Relaxed surfaces of AcCu2Zn9 (I41/amd)

Miller indices refer to the conventional cell with roughly a = 10.7 Å, c = 6.8 Å. A slab's termination, or an adsorbate's site, needn't be the most stable one. Unless it was free, the lattice is the bulk crystal's, which may come from another functional.

A (301) slab (8 Ac, 16 Cu and 72 Zn atoms), relaxed in r2SCAN with the first 39 atoms held:
96
Lattice="10.5557 0 0 5.2778 11.4385 0 0 0 28.6767" pbc="T T F"
Zn 5.753 7.749 12.409
Zn 10.081 7.749 12.409
Zn 11.889 9.645 12.428
Zn 14.5 9.645 12.428
Ac 7.917 5.252 12.582
Zn 6.611 10.358 12.799
Zn 9.223 10.358 12.799
Cu 7.917 0.283 12.973
Zn 1.333 1.646 13.146
Zn 3.945 1.646 13.146
Ac 13.195 6.752 13.363
Zn 6.611 2.359 13.517
Zn 9.223 2.359 13.517
Zn 4.803 4.256 13.536
Zn 11.03 4.256 13.536
Zn 7.917 8.253 14.143
Zn 5.753 0.024 14.341
Zn 10.081 0.024 14.341
Cu 2.639 3.284 14.533
Cu 5.278 9.003 14.533
Cu 10.556 9.003 14.533
Zn 5.753 6.544 14.726
Zn 10.081 6.544 14.726
Zn 13.195 9.753 14.924
Zn 4.803 2.312 15.531
Zn 11.03 2.312 15.531
Zn 6.611 4.209 15.55
Zn 9.223 4.209 15.55
Ac 7.917 11.254 15.704
Zn 3.945 4.922 15.92
Zn 11.889 4.922 15.92
Cu 7.917 6.285 16.094
Zn 3.945 7.648 16.268
Zn 11.889 7.648 16.268
Ac 7.917 1.316 16.484
Zn 6.611 8.361 16.639
Zn 9.223 8.361 16.639
Zn 4.803 10.258 16.658
Zn 11.03 10.258 16.658
Zn 13.195 7.572 8.11
Zn 5.672 10.884 8.227
Zn 10.162 10.884 8.227
Cu 5.036 8.491 8.408
Cu 10.798 8.491 8.408
Zn 4.728 6.027 8.564
Zn 11.106 6.027 8.564
Zn 7.917 9.159 8.863
Zn 5.65 1.778 9.217
Zn 10.183 1.778 9.217
Zn 3.962 3.697 9.295
Zn 11.872 3.697 9.295
Ac 13.195 10.654 9.319
Zn 6.618 4.321 9.615
Zn 9.216 4.321 9.615
Zn 6.653 7.037 9.868
Zn 9.18 7.037 9.868
Cu 2.639 5.662 10.065
Ac 2.639 0.759 10.195
Zn 3.916 7.804 10.535
Zn 11.918 7.804 10.535
Zn 5.743 9.655 10.496
Zn 10.09 9.655 10.496
Zn 7.917 2.227 10.889
Zn 4.878 5.483 11.26
Zn 10.955 5.483 11.26
Cu 5.289 2.997 11.418
Cu 10.544 2.997 11.418
Cu 7.917 8.654 11.451
Zn 5.796 0.541 11.563
Zn 10.037 0.541 11.563
Zn 2.639 3.718 11.852
Zn 2.639 2.864 17.147
Zn 5.715 6.063 17.533
Zn 10.118 6.063 17.533
Cu 5.325 3.533 17.603
Cu 10.509 3.533 17.603
Cu 13.195 9.207 17.743
Zn 4.891 1.06 17.929
Zn 10.942 1.06 17.929
Zn 7.917 4.459 17.868
Zn 4.892 8.409 18.65
Zn 10.941 8.409 18.65
Zn 6.612 10.241 18.763
Zn 9.222 10.241 18.763
Cu 2.639 0.887 18.882
Ac 13.195 5.945 18.907
Zn 11.887 10.889 19.03
Zn 14.502 10.889 19.03
Zn 6.621 2.17 19.467
Zn 9.213 2.17 19.467
Zn 1.366 2.884 19.611
Zn 3.911 2.884 19.611
Ac 7.917 7.319 19.65
Zn 5.679 4.735 19.771
Zn 10.155 4.735 19.771
Cu 7.917 4.09 20.305

A (112) slab (8 Ac, 16 Cu and 72 Zn atoms), relaxed in r2SCAN with the first 34 atoms held:
96
Lattice="8.1947 0 0 0 14.928 0 0 0 27.3619" pbc="T T F"
Zn 3.483 0.588 11.482
Zn 7.58 14.34 11.482
Cu 0.698 3.732 11.636
Cu 4.796 11.196 11.636
Zn 6.108 6.876 11.79
Zn 2.011 8.052 11.79
Zn 1.068 1.259 12.244
Zn 5.165 13.669 12.244
Zn 3.116 3.144 12.291
Zn 7.214 11.784 12.291
Zn 4.798 4.991 13.053
Zn 0.701 9.937 13.053
Ac 6.146 1.866 13.176
Zn 2.049 5.598 13.176
Cu 0 7.464 13.176
Cu 4.097 7.464 13.176
Zn 6.146 9.33 13.176
Ac 2.049 13.062 13.176
Zn 7.494 4.991 13.3
Zn 3.396 9.937 13.3
Zn 3.03 1.259 14.108
Zn 0.981 3.144 14.062
Zn 5.078 11.784 14.062
Zn 7.127 13.669 14.108
Zn 6.184 6.876 14.563
Zn 2.087 8.052 14.563
Cu 3.399 3.732 14.717
Cu 7.497 11.196 14.717
Zn 0.614 0.588 14.871
Zn 4.712 14.34 14.871
Zn 3.769 6.205 15.325
Zn 7.866 8.723 15.325
Zn 5.817 4.32 15.372
Zn 1.72 10.608 15.372
Zn 3.825 2.78 8.042
Zn 7.922 12.148 8.042
Zn 5.864 1.359 8.07
Zn 1.766 13.569 8.07
Cu 6.126 3.747 8.647
Zn 0.932 6.857 8.56
Zn 5.03 8.071 8.56
Cu 2.028 11.181 8.647
Zn 3.48 0.371 8.728
Zn 7.578 14.557 8.728
Zn 6.679 6.21 8.974
Zn 2.582 8.717 8.974
Zn 0.369 4.326 9.114
Zn 4.467 10.602 9.114
Zn 2.015 2.447 9.837
Zn 6.112 12.481 9.837
Zn 7.601 1.96 10.037
Ac 3.514 5.55 9.992
Ac 7.612 9.378 9.992
Zn 3.503 12.968 10.037
Cu 5.56 0.071 10.179
Cu 1.463 14.857 10.179
Zn 4.792 2.516 10.403
Zn 0.694 12.412 10.403
Zn 6.501 4.393 10.986
Zn 2.404 10.535 10.986
Zn 0.353 6.185 11.082
Zn 4.451 8.743 11.082
Zn 7.479 2.462 16.141
Zn 3.382 12.466 16.141
Cu 2.747 0.049 16.265
Zn 4.754 1.867 16.276
Ac 0.621 5.572 16.292
Ac 4.719 9.356 16.292
Zn 0.657 13.061 16.276
Cu 6.844 14.879 16.265
Zn 1.984 2.467 16.401
Zn 6.081 12.461 16.401
Zn 3.703 4.261 17.121
Zn 5.66 6.21 17.12
Zn 1.563 8.717 17.12
Zn 7.8 10.667 17.121
Zn 0.708 0.571 17.729
Zn 4.806 14.357 17.729
Cu 6.094 3.719 17.886
Cu 1.996 11.209 17.886
Zn 3.183 6.827 17.986
Zn 7.28 8.101 17.986
Zn 6.487 1.299 18.372
Zn 2.39 13.629 18.372
Zn 0.253 3.038 18.632
Zn 4.35 11.889 18.632
Cu 1.062 7.227 19.116
Cu 5.159 7.701 19.116
Zn 1.963 4.855 19.242
Zn 7.263 5.593 19.153
Zn 3.165 9.335 19.153
Zn 6.06 10.073 19.242
Ac 3.34 1.877 19.319
Ac 7.437 13.051 19.319
Zn 4.612 5.154 19.385
Zn 0.515 9.774 19.385

A (411) slab (10 Ac, 20 Cu and 90 Zn atoms), relaxed in r2SCAN with the first 44 atoms held:
120
Lattice="12.5376 0 0 1.0324 12.555 0 0 0 27.5422" pbc="T T F"
Zn 0.92 2.634 11.839
Zn 9 0.316 11.867
Cu 4.96 1.475 11.853
Cu 11.229 1.475 11.853
Cu 5.476 7.752 11.853
Zn 8.154 7.106 12.152
Zn 3.354 3.402 12.429
Zn 7.005 9.668 12.404
Zn 12.231 11.592 12.459
Zn 2.731 0.715 12.728
Zn 9.19 2.788 12.714
Zn 12.84 9.054 12.689
Ac 0.973 5.814 12.751
Zn 2.372 10.9 12.779
Cu 9.919 5.168 13.05
Ac 6.329 4.522 13.349
Zn 5.962 11.991 13.32
Zn 6.999 1.282 13.411
Zn 10.649 7.549 13.386
Zn 4.57 9.622 13.372
Zn 8.64 11.299 13.641
Zn 0.296 0.669 13.695
Zn 3.947 6.935 13.671
Zn 11.685 3.23 13.948
Cu 1.825 2.584 14.247
Cu 2.342 8.862 14.247
Cu 8.61 8.862 14.247
Zn 10.839 10.021 14.233
Zn 6.381 7.702 14.261
Zn 4.503 1.938 14.546
Zn 3.354 4.5 14.799
Zn 13.274 10.789 14.824
Zn 8.58 6.424 14.853
Ac 9.86 0.646 15.145
Zn 9.19 3.886 15.083
Zn 12.65 8.102 15.122
Zn 6.571 10.175 15.108
Zn 11.259 5.732 15.174
Cu 6.269 0 15.444
Zn 2.311 6.823 15.715
Ac 3.711 11.909 15.744
Zn 6.999 2.38 15.781
Zn 0.92 4.453 15.766
Zn 4.38 8.669 15.805
Zn 2.803 0.659 8.021
Ac 7.257 3.664 8.046
Zn 6.474 6.924 8.073
Zn 8.636 8.737 8.138
Zn 10.096 11.096 8.164
Cu 3.942 2.8 8.425
Ac 12.643 2.358 8.56
Zn 4.383 5.306 8.6
Zn 10.847 7.397 8.629
Zn 12.266 9.888 8.608
Zn 1.802 11.617 8.602
Zn 10.31 4.76 8.906
Zn 7.65 11.066 8.92
Zn 2.262 9.02 8.964
Zn 5.543 0.97 9.193
Cu 8.125 0.427 9.425
Zn 12.666 5.516 9.422
Cu 8.602 6.62 9.391
Zn 4.463 7.791 9.415
Cu 2.316 6.645 9.687
Zn 11.815 12.388 9.757
Zn 9.67 2.293 9.882
Zn 2.347 4.21 9.925
Zn 6.889 8.667 9.974
Zn 12.802 7.939 10.255
Ac 4.624 10.991 10.336
Zn 2.877 1.706 10.381
Zn 6.426 5.899 10.444
Zn 5.081 3.536 10.456
Cu 1.039 10.351 10.703
Zn 8.605 4.61 10.909
Zn 0.722 0.181 10.965
Zn 7.246 2.233 10.973
Ac 9.986 9.677 10.98
Zn 10.627 6.45 11.051
Zn 11.263 3.899 11.269
Zn 3.989 5.781 11.331
Zn 7.608 12.109 11.309
Zn 2.799 8.405 11.657
Zn 0.297 1.77 16.039
Zn 4.983 6.155 15.982
Zn 10.211 8.038 16.151
Zn 9.041 10.536 16.251
Cu 11.202 3.648 16.518
Cu 4.952 3.682 16.523
Zn 7.181 4.863 16.495
Cu 11.704 9.969 16.615
Zn 2.71 2.573 16.748
Zn 1.869 9.313 16.738
Zn 9.589 5.629 17.096
Zn 4.9 1.317 17.227
Zn 13.186 11.978 17.222
Zn 6.483 11.197 17.465
Zn 7.765 0.637 17.608
Zn 8.971 2.902 17.631
Zn 2.908 4.977 17.6
Ac 7.221 8.022 17.697
Cu 3.782 7.291 17.899
Zn 11.206 1.645 18.148
Zn 0.66 3.455 18.235
Ac 12.666 6.736 18.219
Zn 4.487 9.729 18.205
Zn 10.858 11.803 18.228
Zn 1.294 1.024 18.468
Zn 6.543 2.912 18.494
Zn 5.401 5.301 18.5
Zn 10.291 9.157 18.644
Cu 2.458 11.119 18.645
Cu 8.599 10.962 18.664
Cu 7.957 4.934 18.869
Zn 12.765 10.004 18.913
Zn 4.57 12.323 18.895
Zn 10.733 4.179 18.965
Zn 5.995 0.336 19.327
Zn 2.468 8.76 19.305
Zn 9.629 6.717 19.417

A (111) slab (10 Ac, 20 Cu and 90 Zn atoms), relaxed in r2SCAN with the first 48 atoms held:
120
Lattice="12.5376 0 0 -3.6506 11.9944 0 0 0 28.9271" pbc="T T F"
Zn 2.405 4.43 12.268
Zn 4.413 11.396 12.255
Cu -1.825 5.997 12.365
Cu 4.444 5.997 12.365
Zn 4.474 0.599 12.475
Zn 6.482 7.564 12.462
Zn 9.107 1.81 12.913
Zn 7.092 11.758 12.926
Zn 4.9 3.337 12.991
Ac 9.343 9.334 12.991
Zn 2.215 6.917 13.07
Zn -0.22 7.886 13.057
Zn 2.405 2.132 13.508
Zn 8.483 6.082 13.521
Cu 7.578 3.675 13.618
Cu 5.753 9.672 13.618
Zn 6.672 1.268 13.715
Zn 0.214 5.218 13.728
Zn 0.404 0.432 14.166
Zn 10.256 4.013 14.245
Ac 2.162 10.01 14.245
Zn -0.812 11.458 14.179
Zn 6.049 5.539 14.323
Zn 4.413 7.586 14.31
Zn -1.855 6.751 14.761
Zn 5.023 11.78 14.774
Cu 4.444 1.352 14.871
Cu 10.712 1.352 14.871
Zn 0.214 2.92 14.968
Zn 7.092 7.948 14.981
Zn 0.823 7.113 15.432
Zn -0.812 9.16 15.419
Ac 3.075 4.689 15.498
Zn 7.518 10.686 15.498
Zn 8.483 2.272 15.576
Zn 6.049 3.241 15.564
Zn 2.215 1.437 16.027
Zn 5.023 9.481 16.014
Cu -0.516 5.027 16.124
Cu -2.342 11.024 16.124
Zn 6.482 0.573 16.234
Zn 9.291 8.618 16.221
Zn 5.456 6.814 16.685
Zn 3.022 7.782 16.672
Zn -0.22 0.894 16.83
Zn 10.682 2.942 16.817
Ac 8.431 5.365 16.751
Zn 0.337 11.363 16.751
Ac 0.523 6.635 8.05
Zn -1.813 8.981 8.154
Zn 9.135 11.145 8.174
Zn -0.199 3.391 8.612
Cu 9.558 6.95 8.766
Zn 6.682 10.75 8.791
Cu 11.472 1.094 8.891
Zn 3.786 2.504 8.853
Ac 5.876 7.249 9.197
Zn 2.856 8.8 9.212
Zn 0.435 9.691 9.203
Zn 1.433 1.243 9.28
Zn 9.797 2.854 9.288
Zn 8.257 4.824 9.325
Zn 1.954 4.172 9.637
Zn 8.594 9.048 9.648
Zn 3.831 0.179 9.906
Zn 10.838 5.203 9.905
Cu 4.505 10.465 9.944
Cu -1.819 10.577 10.004
Ac 6.768 1.95 10.35
Zn 4.48 4.403 10.41
Zn 2.884 6.478 10.375
Zn 9.679 0.549 10.532
Zn -1.314 7.891 10.597
Zn 8.506 11.532 10.763
Zn 2.21 10.785 10.882
Zn 8.609 6.783 11.031
Cu 3.095 2.325 11.176
Zn 0.448 5.914 11.208
Cu 1.348 8.331 11.193
Zn 6.527 9.79 11.227
Zn 6.66 5.037 11.605
Ac -0.396 2.668 11.748
Zn 9.147 4.109 11.719
Zn 4.039 8.613 11.745
Zn 1.841 0.224 11.864
Zn -0.166 10.192 11.854
Zn 4.348 2.075 17.299
Cu 0.79 8.743 17.318
Cu 7.048 8.687 17.311
Zn 0.862 3.247 17.422
Zn -1.259 7.166 17.368
Zn 2.867 10.247 17.427
Zn 7.089 2.505 17.843
Zn 5.43 4.491 17.808
Zn 1.09 6.068 17.973
Ac 9.334 0.034 18.137
Zn -1.412 9.662 18.119
Zn 8.715 10.566 18.108
Cu 5.742 0.378 18.486
Cu 3.9 6.388 18.545
Zn -1.324 4.903 18.666
Zn 4.826 8.774 18.739
Zn 3.053 3.833 18.794
Zn 9.167 7.986 18.781
Zn 11.608 2.302 19.147
Zn 6.554 6.717 19.228
Zn 2.323 8.219 19.281
Zn 0.76 10.256 19.325
Ac 2.06 0.745 19.36
Zn 9.291 3.123 19.396
Cu 0.769 4.048 19.686
Cu 7.059 4.13 19.745
Zn 7.124 9.343 19.652
Zn 8.964 5.681 19.831
Zn 5.018 2.522 19.864
Zn 3.364 10.576 19.99
Zn 7.352 1.56 20.298
Zn 2.308 5.792 20.279
Zn 4.881 5.03 20.36
Zn 5.187 0.153 20.837
